Relaxed structures from a DFT study of InCl3 adsorbed on amorphous SiO2 with 4.1 OH per nm²

They can include metastable forms and reference structures, such as a clean host or a free molecule. Learned potentials proposed many of the starting structures, and made any amorphous part.

A slab (Cl3H12InO60Si29), relaxed in r2SCAN+rVV10 with the first 34 atoms held:
105
Lattice="12.0481 0 0 -0.1842 12.0409 0 0 0 32" pbc="T T F"
H 6.495 8.504 5
H 1.397 2.37 5.221
H 5.891 4.253 5.189
H 11.44 11.547 5.236
O 0.269 11.591 5.618
O 0.771 2.226 5.933
O 8.161 3.645 6.092
H 10.633 4.226 6.212
Si 6.606 3.958 6.436
Si 6.571 8.685 6.449
Si 0.771 0.764 6.654
O 7.192 10.182 6.744
H 2.94 4.14 6.884
Si 9.444 3.98 7.027
O 5.941 2.668 7.147
O 7.549 7.546 7.092
O 5.076 8.57 7.086
O 2.237 0.405 7.21
O 6.488 5.182 7.481
O 9.145 0.083 7.704
O 11.695 0.874 7.784
O 9.067 5.368 7.81
O 3.884 10.753 7.875
O 9.703 2.679 7.951
Si 7.654 6.183 7.968
Si 7.948 10.878 8
Si 3.326 0.06 8.346
Si 10.2 1.178 8.301
Si 4.285 9.267 8.312
O 8.806 9.659 8.647
O 2.967 8.441 8.835
O 6.863 11.426 9.101
O 5.329 9.28 9.562
O 2.308 11.819 9.685
Si 3.019 4.3 8.33
O 3.028 5.896 8.452
O 4.471 1.163 8.658
Si 5.362 2.513 8.662
O 4.387 3.746 8.989
O 1.811 3.611 9.162
O 7.331 6.407 9.543
Si 2.852 7.019 9.569
O 6.538 2.612 9.785
O 10.349 1.093 9.902
Si 9.197 9.469 10.216
O 1.403 6.78 10.262
O 11.733 3.276 10.543
O 10.678 10.002 10.505
O 4.13 7.03 10.58
O 9.048 3.183 10.747
Si 1.299 3.32 10.674
O 9.001 7.955 10.72
Si 7.109 11.487 10.703
Si 10.457 2.364 10.911
Si 4.959 8.402 10.912
Si 7.621 2.434 10.975
Si 7.655 7.077 10.973
Si 2.01 0.288 11.142
O 7.964 0.859 11.054
O 8.172 10.353 11.101
O 1.955 1.924 11.214
O 0.33 11.8 11.375
O 6.405 7.992 11.486
O 1.675 4.584 11.656
Si 1.169 6.138 11.738
O 5.864 11.321 11.721
O 3.973 9.265 11.849
Si 11.41 10.6 11.818
O 7.932 6.054 12.199
O 11.702 6.17 12.339
O 2.772 11.631 12.263
O 10.706 1.851 12.409
O 0.212 9.346 12.382
O 7.13 2.788 12.478
O 1.953 7.201 12.696
O 10.326 11.26 12.855
Si 3.375 10.287 12.956
Si 1.17 8.48 13.368
Si 5.959 11.28 13.37
Si 10.32 0.72 13.503
H 8.05 10.459 13.533
Si 8.224 6.514 13.745
Si 7.373 1.875 13.812
Si 11.199 6.64 13.831
O 9.699 7.192 13.765
O 6.238 0.745 13.92
O 8.773 1.056 13.886
O 2.29 9.512 13.88
O 7.158 10.297 13.864
O 4.585 10.684 13.935
H 7.073 8.429 14.185
O 7.109 7.475 14.359
O 0.158 7.772 14.422
H 7.727 4.413 14.698
O 8.358 5.191 14.711
O 11.282 0.753 14.779
O 11.142 5.329 14.812
O 7.185 2.975 14.98
H 11.919 4.816 15.061
H 11.216 1.471 15.428
H 7.248 2.853 15.948
In 9.564 4.94 16.617
Cl 11.18 3.181 16.85
Cl 9.939 7.134 17.274
Cl 7.728 3.919 17.747

A slab (Cl3H12InO60Si29), relaxed in r2SCAN+rVV10 with the first 34 atoms held:
105
Lattice="12.0481 0 0 -0.1842 12.0409 0 0 0 32" pbc="T T F"
H 6.495 8.504 5
H 1.397 2.37 5.221
H 5.891 4.253 5.189
H 11.44 11.547 5.236
O 0.269 11.591 5.618
O 0.771 2.226 5.933
O 8.161 3.645 6.092
H 10.633 4.226 6.212
Si 6.606 3.958 6.436
Si 6.571 8.685 6.449
Si 0.771 0.764 6.654
O 7.192 10.182 6.744
H 2.94 4.14 6.884
Si 9.444 3.98 7.027
O 5.941 2.668 7.147
O 7.549 7.546 7.092
O 5.076 8.57 7.086
O 2.237 0.405 7.21
O 6.488 5.182 7.481
O 9.145 0.083 7.704
O 11.695 0.874 7.784
O 9.067 5.368 7.81
O 3.884 10.753 7.875
O 9.703 2.679 7.951
Si 7.654 6.183 7.968
Si 7.948 10.878 8
Si 3.326 0.06 8.346
Si 10.2 1.178 8.301
Si 4.285 9.267 8.312
O 8.806 9.659 8.647
O 2.967 8.441 8.835
O 6.863 11.426 9.101
O 5.329 9.28 9.562
O 2.308 11.819 9.685
Si 3.024 4.286 8.322
O 3.032 5.882 8.448
O 4.474 1.161 8.659
Si 5.364 2.513 8.664
O 4.392 3.746 8.991
O 1.818 3.55 9.117
O 7.339 6.417 9.541
Si 2.857 7.013 9.553
O 6.536 2.624 9.794
O 10.347 1.094 9.902
O 1.396 6.778 10.218
Si 9.173 9.495 10.223
O 11.752 3.265 10.526
O 10.645 10.044 10.51
Si 1.322 3.286 10.64
O 4.126 7.029 10.575
O 9.057 3.2 10.718
O 9.013 7.977 10.714
Si 7.082 11.509 10.71
Si 10.461 2.378 10.892
Si 4.968 8.39 10.919
O 7.962 0.875 11.049
Si 7.634 2.454 10.97
Si 7.687 7.08 10.968
Si 1.988 0.263 11.138
O 8.125 10.354 11.11
O 1.956 1.897 11.214
O 0.3 11.798 11.365
O 6.406 7.943 11.507
O 1.746 4.561 11.572
Si 1.174 6.088 11.669
O 5.823 11.401 11.726
Si 11.389 10.599 11.83
O 4.013 9.243 11.897
O 8.055 6.042 12.151
O 11.705 6.033 12.25
O 2.704 11.56 12.257
O 10.681 1.876 12.401
O 0.152 9.325 12.395
O 7.188 2.827 12.49
O 1.902 7.159 12.665
O 10.335 11.266 12.891
Si 3.321 10.237 12.978
Si 1.077 8.401 13.357
Si 5.868 11.373 13.38
Si 10.309 0.735 13.48
H 7.954 10.548 13.592
Si 8.375 6.418 13.705
O 8.748 0.997 13.845
Si 7.397 1.893 13.811
O 6.183 0.847 13.939
Si 11.453 6.169 13.876
O 2.226 9.428 13.869
O 7.053 10.402 13.904
O 4.489 10.78 13.944
O 8.217 7.97 14.036
H 7.408 8.502 14.04
Cl 3.854 4.532 14.057
O 9.873 6.006 14.118
O 0.037 7.62 14.347
O 7.342 5.505 14.628
H 7.53 4.527 14.732
O 0.097 4.949 14.685
O 11.265 0.843 14.772
H 1.056 4.933 14.768
O 7.421 2.967 15.039
H 11.415 1.706 15.165
In 5.318 5.687 15.477
Cl 5.075 7.992 15.47
H 6.968 2.833 15.883
Cl 5.783 4.406 17.39

A slab (Cl3H12InO60Si29), relaxed in r2SCAN+rVV10 with the first 34 atoms held:
105
Lattice="12.0481 0 0 -0.1842 12.0409 0 0 0 32" pbc="T T F"
H 6.495 8.504 5
H 1.397 2.37 5.221
H 5.891 4.253 5.189
H 11.44 11.547 5.236
O 0.269 11.591 5.618
O 0.771 2.226 5.933
O 8.161 3.645 6.092
H 10.633 4.226 6.212
Si 6.606 3.958 6.436
Si 6.571 8.685 6.449
Si 0.771 0.764 6.654
O 7.192 10.182 6.744
H 2.94 4.14 6.884
Si 9.444 3.98 7.027
O 5.941 2.668 7.147
O 7.549 7.546 7.092
O 5.076 8.57 7.086
O 2.237 0.405 7.21
O 6.488 5.182 7.481
O 9.145 0.083 7.704
O 11.695 0.874 7.784
O 9.067 5.368 7.81
O 3.884 10.753 7.875
O 9.703 2.679 7.951
Si 7.654 6.183 7.968
Si 7.948 10.878 8
Si 3.326 0.06 8.346
Si 10.2 1.178 8.301
Si 4.285 9.267 8.312
O 8.806 9.659 8.647
O 2.967 8.441 8.835
O 6.863 11.426 9.101
O 5.329 9.28 9.562
O 2.308 11.819 9.685
Si 3.004 4.288 8.334
O 2.98 5.883 8.482
O 4.474 1.164 8.661
Si 5.364 2.518 8.669
O 4.383 3.75 8.986
O 1.803 3.563 9.148
O 7.306 6.419 9.53
Si 2.84 7.026 9.584
O 6.528 2.626 9.817
O 10.343 1.082 9.902
Si 9.206 9.463 10.209
O 1.401 6.821 10.307
O 10.704 9.956 10.476
O 11.732 3.257 10.566
O 4.132 7.032 10.579
Si 1.301 3.301 10.671
O 8.993 7.95 10.706
Si 7.113 11.481 10.704
O 9.054 3.169 10.779
Si 10.46 2.338 10.929
Si 4.956 8.405 10.913
Si 7.617 2.436 11.005
Si 7.642 7.084 10.955
Si 2.014 0.278 11.145
O 7.951 0.859 11.062
O 8.197 10.362 11.097
O 1.955 1.909 11.221
O 0.34 11.767 11.364
O 6.405 8.005 11.491
O 1.699 4.582 11.612
O 5.874 11.303 11.729
Si 1.185 6.12 11.762
Si 11.443 10.544 11.788
O 3.97 9.26 11.858
O 7.914 6.035 12.149
O 0.256 9.293 12.345
O 2.772 11.622 12.269
O 10.718 1.789 12.415
O 11.715 6.137 12.367
O 7.166 2.769 12.535
O 1.971 7.156 12.749
O 10.354 11.177 12.828
Si 3.374 10.282 12.966
Si 1.19 8.454 13.378
Si 5.966 11.259 13.378
Si 10.354 0.629 13.485
H 8.024 10.366 13.493
Si 8.232 6.462 13.697
O 9.672 7.243 13.677
Si 7.441 1.817 13.835
Si 11.165 6.673 13.812
O 6.271 0.721 13.943
O 8.804 0.94 13.872
O 2.293 9.501 13.894
O 7.142 10.245 13.865
O 4.581 10.687 13.944
H 7.003 8.303 14.178
O 7.094 7.358 14.375
O 0.14 7.776 14.426
O 8.546 5.143 14.587
Cl 1.774 3.3 14.712
O 11.31 0.622 14.767
H 7.959 4.373 14.754
H 10.114 5.099 14.933
O 11.071 5.408 14.877
O 7.387 2.856 15.091
H 11.201 1.3 15.451
H 7.737 2.562 15.938
In 0.33 4.293 16.235
Cl 10.568 2.886 16.874
Cl 1.063 5.83 17.789

A slab (Cl3H12InO60Si29), relaxed in r2SCAN+rVV10 with the first 34 atoms held:
105
Lattice="12.0481 0 0 -0.1842 12.0409 0 0 0 32" pbc="T T F"
H 6.495 8.504 5
H 1.397 2.37 5.221
H 5.891 4.253 5.189
H 11.44 11.547 5.236
O 0.269 11.591 5.618
O 0.771 2.226 5.933
O 8.161 3.645 6.092
H 10.633 4.226 6.212
Si 6.606 3.958 6.436
Si 6.571 8.685 6.449
Si 0.771 0.764 6.654
O 7.192 10.182 6.744
H 2.94 4.14 6.884
Si 9.444 3.98 7.027
O 5.941 2.668 7.147
O 7.549 7.546 7.092
O 5.076 8.57 7.086
O 2.237 0.405 7.21
O 6.488 5.182 7.481
O 9.145 0.083 7.704
O 11.695 0.874 7.784
O 9.067 5.368 7.81
O 3.884 10.753 7.875
O 9.703 2.679 7.951
Si 7.654 6.183 7.968
Si 7.948 10.878 8
Si 3.326 0.06 8.346
Si 10.2 1.178 8.301
Si 4.285 9.267 8.312
O 8.806 9.659 8.647
O 2.967 8.441 8.835
O 6.863 11.426 9.101
O 5.329 9.28 9.562
O 2.308 11.819 9.685
Si 3.012 4.297 8.33
O 3.008 5.893 8.461
O 4.472 1.165 8.661
Si 5.361 2.517 8.664
O 4.383 3.749 8.987
O 1.807 3.593 9.156
O 7.314 6.42 9.533
Si 2.849 7.021 9.574
O 6.532 2.632 9.796
O 10.34 1.086 9.903
Si 9.2 9.471 10.214
O 1.406 6.79 10.282
O 11.731 3.265 10.544
O 10.69 9.984 10.493
O 4.133 7.03 10.578
Si 1.298 3.31 10.671
O 8.995 7.957 10.714
Si 7.106 11.482 10.707
O 9.051 3.176 10.766
Si 10.459 2.351 10.917
Si 4.958 8.403 10.913
Si 7.615 2.443 10.984
Si 7.649 7.083 10.96
Si 2.01 0.282 11.141
O 7.938 0.866 11.056
O 8.189 10.367 11.098
O 1.953 1.916 11.217
O 0.333 11.784 11.362
O 6.404 7.996 11.494
O 1.682 4.574 11.645
Si 1.169 6.123 11.747
O 5.869 11.299 11.734
Si 11.429 10.571 11.805
O 3.965 9.258 11.852
O 7.928 6.029 12.15
O 11.697 6.158 12.333
O 2.763 11.623 12.267
O 10.723 1.82 12.407
O 0.235 9.315 12.359
O 7.14 2.794 12.502
O 1.953 7.169 12.726
O 10.367 11.223 12.864
Si 3.364 10.279 12.96
Si 1.17 8.459 13.373
Si 5.952 11.262 13.387
Si 10.337 0.683 13.491
Si 8.246 6.42 13.704
O 9.695 7.161 13.73
H 8.037 10.479 13.725
O 8.773 0.981 13.829
Si 7.397 1.833 13.796
Si 11.202 6.612 13.831
O 6.233 0.741 13.915
O 2.283 9.498 13.887
O 7.117 10.251 13.895
O 4.566 10.684 13.941
H 7.017 8.256 14.198
O 7.109 7.311 14.389
O 0.138 7.771 14.428
O 8.402 5.027 14.563
O 11.255 0.746 14.802
O 11.178 5.297 14.791
H 7.618 3.768 14.904
H 9.306 4.878 14.903
O 7.312 2.821 15.107
H 11.049 1.396 15.489
H 11.674 5.259 15.611
Cl 10.171 2.977 16.88
Cl 7.49 11.991 17.04
In 7.919 2.25 17.159
Cl 6.627 3.639 18.467
